Relaxed point defects in Co21Cu6Al25Ge2 (Cmmm)

Each is one defect in a periodic cell, named by the atoms that it adds and removes. Nearby atoms may have rearranged, and its site needn't be the most stable one. Unless it was free, the lattice is the bulk crystal's, which may come from another functional.

One Co vacancy (Al150Co125Cu36Ge12, net moment 0.4 μB), relaxed in r2SCAN:
323
Lattice="0 12.1542 0 6.0777 18.2313 0 0 0 -51.4864" pbc="T T T"
Co 0 0 -51.463
Co 2.026 10.128 -51.48
Co 2.026 14.181 -51.48
Co 4.051 16.205 -51.48
Co 4.051 20.258 -51.48
Al 0 2.031 -50.102
Al 0 6.077 -50.108
Al 2.024 8.1 -50.107
Al 0 10.123 -50.102
Al 2.032 12.154 -50.102
Al 4.054 14.177 -50.107
Al 2.024 16.208 -50.107
Al 4.046 18.231 -50.102
Al 4.054 22.285 -50.107
Cu 0 0 -48.542
Cu 0 4.059 -48.533
Cu 2.019 6.077 -48.531
Cu 0 8.095 -48.533
Cu 2.033 10.122 -48.538
Cu 2.033 14.186 -48.538
Cu 4.045 16.199 -48.538
Cu 4.045 20.264 -48.538
Cu 4.059 24.308 -48.531
Al 0 2.037 -46.979
Al 0 6.077 -46.96
Al 2.028 8.105 -46.958
Al 0 10.117 -46.979
Al 2.037 12.154 -46.975
Al 4.049 14.182 -46.958
Al 2.028 16.203 -46.958
Al 4.04 18.231 -46.975
Al 4.049 22.28 -46.958
Co 0 0 -45.684
Co 0 4.046 -45.598
Co 0 8.108 -45.598
Co 2.017 10.136 -45.591
Co 4.047 12.154 -45.597
Co 2.017 14.172 -45.591
Co 4.06 16.214 -45.591
Co 2.031 18.231 -45.597
Co 4.06 20.249 -45.591
Al 0 1.985 -44.203
Al 0 6.077 -44.214
Al 2.028 8.101 -44.197
Al 0 10.169 -44.203
Al 1.992 12.154 -44.182
Al 4.049 14.178 -44.197
Al 2.028 16.207 -44.197
Al 4.086 18.231 -44.182
Al 4.049 22.284 -44.197
Co 0 4.039 -42.76
Co 2.021 6.077 -42.778
Co 0 8.116 -42.76
Co 2.016 10.106 -42.778
Co 2.016 14.202 -42.778
Co 4.062 16.183 -42.778
Co 4.062 20.279 -42.778
Co 4.057 24.308 -42.778
Ge 0 1.954 -41.454
Ge 0 10.2 -41.454
Ge 0 6.077 -41.416
Al 2.066 8.1 -41.4
Al 2.014 12.154 -41.434
Al 4.012 14.178 -41.4
Al 2.066 16.208 -41.4
Al 4.064 18.231 -41.434
Al 4.012 22.285 -41.4
Co 0 0 -39.996
Co 0 4.042 -40.046
Co 2.012 6.077 -40.025
Co 0 8.113 -40.046
Co 1.993 10.136 -40.029
Co 1.993 14.172 -40.029
Co 4.085 16.213 -40.029
Co 4.085 20.25 -40.029
Co 4.066 24.308 -40.025
Al 0 2.028 -38.622
Al 0 6.077 -38.633
Al 2.033 8.105 -38.627
Al 0 10.126 -38.622
Al 2.031 12.154 -38.619
Al 4.044 14.182 -38.627
Al 2.033 16.203 -38.627
Al 4.047 18.231 -38.619
Al 4.044 22.28 -38.627
Co 0 0 -37.182
Co 0 4.053 -37.203
Co 2 6.077 -37.223
Co 0 8.101 -37.203
Co 2.001 10.128 -37.22
Co 2.001 14.18 -37.22
Co 4.076 16.205 -37.22
Co 4.076 20.257 -37.22
Co 4.078 24.308 -37.223
Ge 0 2.026 -35.827
Ge 0 6.077 -35.83
Al 2.068 8.102 -35.834
Ge 0 10.128 -35.827
Al 2.069 12.154 -35.831
Al 4.01 14.179 -35.834
Al 2.068 16.206 -35.834
Al 4.009 18.231 -35.831
Al 4.01 22.283 -35.834
Co 0 0 -34.467
Co 0 4.051 -34.474
Co 1.998 6.077 -34.455
Co 0 8.103 -34.474
Co 1.999 10.128 -34.455
Co 1.999 14.18 -34.455
Co 4.078 16.205 -34.455
Co 4.078 20.258 -34.455
Co 4.079 24.308 -34.455
Al 0 2.026 -33.005
Al 0 6.077 -33.005
Al 2.028 8.103 -33.035
Al 0 10.128 -33.005
Al 2.029 12.154 -33.034
Al 4.05 14.18 -33.035
Al 2.028 16.206 -33.035
Al 4.049 18.231 -33.034
Al 4.05 22.283 -33.035
Co 0 0 -31.622
Co 0 4.052 -31.623
Co 0 8.103 -31.623
Co 2.027 10.128 -31.626
Co 4.051 12.154 -31.626
Co 2.027 14.18 -31.626
Co 4.051 16.206 -31.626
Co 2.026 18.231 -31.626
Co 4.051 20.257 -31.626
Al 0 2.026 -30.255
Al 0 6.077 -30.255
Al 2.026 8.103 -30.261
Al 0 10.128 -30.255
Al 2.026 12.154 -30.261
Al 4.051 14.18 -30.261
Al 2.026 16.206 -30.261
Al 4.051 18.231 -30.261
Al 4.051 22.283 -30.261
Cu 0 0 -28.692
Cu 0 4.051 -28.691
Cu 0 8.103 -28.691
Cu 2.027 10.128 -28.693
Cu 4.051 12.154 -28.693
Cu 2.027 14.18 -28.693
Cu 4.051 16.205 -28.693
Cu 2.027 18.231 -28.693
Cu 4.051 20.257 -28.693
Al 0 2.026 -27.123
Al 0 6.077 -27.123
Al 2.026 8.103 -27.123
Al 0 10.129 -27.123
Al 2.026 12.154 -27.123
Al 4.051 14.18 -27.123
Al 2.026 16.206 -27.123
Al 4.052 18.231 -27.123
Al 4.051 22.283 -27.123
Co 0 0 -25.746
Co 0 4.051 -25.746
Co 2.025 6.077 -25.746
Co 0 8.103 -25.746
Co 2.025 10.129 -25.746
Co 2.025 14.18 -25.746
Co 4.052 16.206 -25.746
Co 4.052 20.257 -25.746
Co 4.052 24.308 -25.746
Al 0 2.026 -24.37
Al 0 6.077 -24.37
Al 2.026 8.103 -24.37
Al 0 10.128 -24.37
Al 2.026 12.154 -24.37
Al 4.051 14.18 -24.37
Al 2.026 16.206 -24.37
Al 4.051 18.231 -24.37
Al 4.051 22.283 -24.37
Cu 0 0 -22.801
Cu 0 4.051 -22.801
Cu 0 8.103 -22.801
Cu 2.027 10.129 -22.8
Cu 4.051 12.154 -22.8
Cu 2.027 14.18 -22.8
Cu 4.051 16.206 -22.8
Cu 2.027 18.231 -22.8
Cu 4.051 20.257 -22.8
Al 0 2.026 -21.238
Al 0 6.077 -21.238
Al 2.026 8.103 -21.231
Al 0 10.128 -21.238
Al 2.026 12.154 -21.231
Al 4.051 14.18 -21.231
Al 2.026 16.206 -21.231
Al 4.051 18.231 -21.231
Al 4.051 22.283 -21.231
Co 0 0 -19.87
Co 0 4.051 -19.87
Co 0 8.103 -19.87
Co 2.027 10.128 -19.866
Co 4.051 12.154 -19.866
Co 2.027 14.18 -19.866
Co 4.051 16.206 -19.866
Co 2.027 18.231 -19.866
Co 4.051 20.257 -19.866
Al 0 2.026 -18.488
Al 0 6.077 -18.488
Al 2.028 8.103 -18.458
Al 0 10.128 -18.488
Al 2.028 12.154 -18.458
Al 4.049 14.18 -18.458
Al 2.028 16.206 -18.458
Al 4.049 18.231 -18.458
Al 4.049 22.283 -18.458
Co 0 0 -17.019
Co 0 4.051 -17.019
Co 1.999 6.077 -17.038
Co 0 8.103 -17.019
Co 1.999 10.129 -17.038
Co 1.999 14.18 -17.038
Co 4.079 16.206 -17.038
Co 4.079 20.257 -17.038
Co 4.079 24.308 -17.038
Ge 0 2.026 -15.665
Ge 0 6.077 -15.665
Al 2.068 8.103 -15.661
Ge 0 10.129 -15.665
Al 2.068 12.154 -15.661
Al 4.01 14.18 -15.661
Al 2.068 16.206 -15.661
Al 4.01 18.231 -15.661
Al 4.01 22.283 -15.661
Co 0 0 -14.291
Co 0 4.051 -14.291
Co 2.001 6.077 -14.272
Co 0 8.103 -14.291
Co 2.001 10.128 -14.272
Co 2.001 14.18 -14.272
Co 4.077 16.206 -14.272
Co 4.077 20.257 -14.272
Co 4.077 24.308 -14.272
Al 0 2.026 -12.871
Al 0 6.077 -12.871
Al 2.031 8.103 -12.871
Al 0 10.129 -12.871
Al 2.031 12.154 -12.871
Al 4.046 14.18 -12.871
Al 2.031 16.206 -12.871
Al 4.046 18.231 -12.871
Al 4.046 22.283 -12.871
Co 0 0 -11.45
Co 0 4.051 -11.45
Co 2.001 6.077 -11.469
Co 0 8.103 -11.45
Co 2.001 10.128 -11.469
Co 2.001 14.18 -11.469
Co 4.077 16.206 -11.469
Co 4.077 20.257 -11.469
Co 4.077 24.308 -11.469
Ge 0 2.026 -10.076
Ge 0 6.077 -10.076
Al 2.068 8.103 -10.081
Ge 0 10.129 -10.076
Al 2.068 12.154 -10.081
Al 4.01 14.18 -10.081
Al 2.068 16.206 -10.081
Al 4.01 18.231 -10.081
Al 4.01 22.283 -10.081
Co 0 0 -8.723
Co 0 4.051 -8.722
Co 1.999 6.077 -8.703
Co 0 8.103 -8.722
Co 1.999 10.128 -8.704
Co 1.999 14.18 -8.704
Co 4.079 16.205 -8.704
Co 4.079 20.257 -8.704
Co 4.079 24.308 -8.703
Al 0 2.026 -7.254
Al 0 6.077 -7.253
Al 2.028 8.103 -7.283
Al 0 10.128 -7.254
Al 2.028 12.154 -7.283
Al 4.049 14.18 -7.283
Al 2.028 16.206 -7.283
Al 4.049 18.231 -7.283
Al 4.049 22.283 -7.283
Co 0 0 -5.873
Co 0 4.051 -5.871
Co 0 8.103 -5.871
Co 2.027 10.128 -5.875
Co 4.051 12.154 -5.875
Co 2.027 14.18 -5.875
Co 4.051 16.206 -5.875
Co 2.027 18.231 -5.875
Co 4.051 20.257 -5.875
Al 0 2.025 -4.504
Al 0 6.077 -4.502
Al 2.027 8.103 -4.509
Al 0 10.129 -4.504
Al 2.025 12.154 -4.511
Al 4.051 14.18 -4.509
Al 2.027 16.205 -4.509
Al 4.052 18.231 -4.511
Al 4.051 22.282 -4.509
Cu 0 0 -2.943
Cu 0 4.049 -2.94
Cu 0 8.105 -2.94
Cu 2.025 10.13 -2.941
Cu 4.049 12.154 -2.942
Cu 2.025 14.178 -2.941
Cu 4.052 16.207 -2.941
Cu 2.029 18.231 -2.942
Cu 4.052 20.255 -2.941
Al 0 2.022 -1.369
Al 0 6.077 -1.375
Al 2.027 8.104 -1.373
Al 0 10.132 -1.369
Al 2.023 12.154 -1.369
Al 4.051 14.181 -1.373
Al 2.027 16.205 -1.373
Al 4.055 18.231 -1.369
Al 4.051 22.282 -1.373
Co 0 4.051 0.001
Co 2.025 6.077 0.002
Co 0 8.103 0.001
Co 4.052 24.308 0.002
